Relaxed crystal structures

GdRu2SiC (Cmcm), relaxed in r2SCAN:
{"group": "Cmcm", "cell": {"a": 3.835, "b": 11.051, "c": 7.133}, "sites": [["Gd", "4c", 0, 0.4509, 0.25], ["Ru", "8f", 0, 0.1642, 0.0574], ["Si", "4c", 0, 0.7297, 0.25], ["C", "4a", 0, 0, 0]]}

LuFe2SiC (Cmcm), no spin, relaxed in r2SCAN:
{"group": "Cmcm", "cell": {"a": 3.652, "b": 10.29, "c": 6.624}, "sites": [["Lu", "4c", 0, 0.4503, 0.25], ["Fe", "8f", 0, 0.1652, 0.0622], ["Si", "4c", 0, 0.7312, 0.25], ["C", "4a", 0, 0, 0]]}

ZrRu2SiC (Cmcm), relaxed in r2SCAN:
{"group": "Cmcm", "cell": {"a": 3.671, "b": 11.048, "c": 6.963}, "sites": [["Zr", "4c", 0, 0.4535, 0.25], ["Ru", "8f", 0, 0.1629, 0.0537], ["Si", "4c", 0, 0.7328, 0.25], ["C", "4a", 0, 0, 0]]}

LuCo2SiC (Cmcm), relaxed in r2SCAN:
{"group": "Cmcm", "cell": {"a": 3.619, "b": 10.345, "c": 6.609}, "sites": [["Lu", "4c", 0, 0.4507, 0.25], ["Co", "8f", 0, 0.1637, 0.0559], ["Si", "4c", 0, 0.7292, 0.25], ["C", "4a", 0, 0, 0]]}

ScCo2SiC (Cmcm), relaxed in r2SCAN:
{"group": "Cmcm", "cell": {"a": 3.529, "b": 10.295, "c": 6.536}, "sites": [["Sc", "4c", 0, 0.4547, 0.25], ["Co", "8f", 0, 0.1632, 0.055], ["Si", "4c", 0, 0.7314, 0.25], ["C", "4a", 0, 0, 0]]}

ScNi2SiC (Cmcm), relaxed in r2SCAN:
{"group": "Cmcm", "cell": {"a": 3.413, "b": 10.932, "c": 6.515}, "sites": [["Sc", "4c", 0, 0.4694, 0.25], ["Ni", "8f", 0, 0.163, 0.0536], ["Si", "4c", 0, 0.7377, 0.25], ["C", "4a", 0, 0, 0]]}

MgCo2SiC (Cmcm), relaxed in r2SCAN:
{"group": "Cmcm", "cell": {"a": 3.481, "b": 10.347, "c": 6.557}, "sites": [["Mg", "4c", 0, 0.4624, 0.25], ["Co", "8f", 0, 0.1612, 0.0533], ["Si", "4c", 0, 0.7354, 0.25], ["C", "4a", 0, 0, 0]]}

ZrCo2SiC (Cmcm), relaxed in r2SCAN:
{"group": "Cmcm", "cell": {"a": 3.506, "b": 10.456, "c": 6.558}, "sites": [["Zr", "4c", 0, 0.4591, 0.25], ["Co", "8f", 0, 0.1656, 0.0583], ["Si", "4c", 0, 0.7344, 0.25], ["C", "4a", 0, 0, 0]]}

HfCo2SiC (Cmcm), relaxed in r2SCAN:
{"group": "Cmcm", "cell": {"a": 3.444, "b": 10.526, "c": 6.526}, "sites": [["Hf", "4c", 0, 0.4615, 0.25], ["Co", "8f", 0, 0.165, 0.0569], ["Si", "4c", 0, 0.7357, 0.25], ["C", "4a", 0, 0, 0]]}
